Relaxed structures: HfSSe on HfS3

In the stack, the two sheets are strained by up to about 3% to share a cell.

The stack (Hf22S46Se10), relaxed in r2SCAN+rVV10:
78
Lattice="6.3172 0 0 -0.0518 18.0388 0 0 0 26.2922" pbc="T T F"
S 6.154 1.247 7.039
S 4.461 2.442 7.03
S 1.934 4.254 7.039
S 0.241 5.448 7.029
S 4.031 7.26 7.039
S 2.338 8.455 7.029
S 6.128 10.266 7.039
S 4.435 11.461 7.029
S 1.908 13.273 7.039
S 0.215 14.468 7.029
S 4.005 16.28 7.039
S 2.312 17.475 7.029
Hf 4.255 0.344 8.571
Hf 0.035 3.35 8.571
Hf 2.132 6.357 8.571
Hf 4.229 9.363 8.571
Hf 0.009 12.37 8.57
Hf 2.107 15.376 8.57
S 2.143 1.846 9.471
S 4.24 4.852 9.47
S 0.021 7.858 9.47
S 2.117 10.865 9.468
S 4.214 13.872 9.468
S -0.003 16.879 9.47
S 5.302 1.847 10.404
S 1.081 4.852 10.405
S 3.178 7.858 10.403
S 5.276 10.865 10.403
S 1.056 13.873 10.403
S 3.153 16.879 10.404
Hf 1.099 0.345 11.305
Hf 3.191 3.352 11.304
Hf 5.291 6.352 11.302
Hf 1.07 9.361 11.302
Hf 3.165 12.37 11.299
Hf 5.267 15.379 11.299
S 2.997 1.259 12.837
S 1.295 2.441 12.844
S 5.084 4.253 12.845
S 3.395 5.453 12.843
S 0.862 7.264 12.848
S 5.484 8.453 12.819
S 2.965 10.27 12.837
S 1.27 11.463 12.84
S 5.061 13.277 12.822
S 3.372 14.475 12.827
S 5.465 17.482 12.831
S 0.84 16.287 12.855
Se 2.408 0.166 16.268
Se 5.563 1.972 16.259
Se 2.404 3.778 16.263
Se 5.557 5.587 16.265
Se 2.395 7.389 16.268
Se 5.547 9.195 16.278
Se 2.382 10.996 16.284
Se 5.536 12.795 16.283
Se 2.366 14.6 16.277
Se 5.522 16.398 16.274
Hf 0.307 0.169 17.901
Hf 3.463 1.972 17.899
Hf 0.298 3.776 17.895
Hf 3.453 5.583 17.9
Hf 0.291 7.387 17.904
Hf 3.443 9.189 17.908
Hf 0.278 10.994 17.914
Hf 3.431 12.797 17.911
Hf 0.267 14.599 17.911
Hf 3.418 16.402 17.904
S 4.526 0.173 19.317
S 1.365 1.978 19.313
S 4.519 3.782 19.313
S 1.355 5.581 19.314
S 4.51 7.387 19.319
S 1.345 9.19 19.324
S 4.497 10.995 19.324
S 1.334 12.801 19.327
S 4.485 14.605 19.322
S 1.322 16.41 19.32
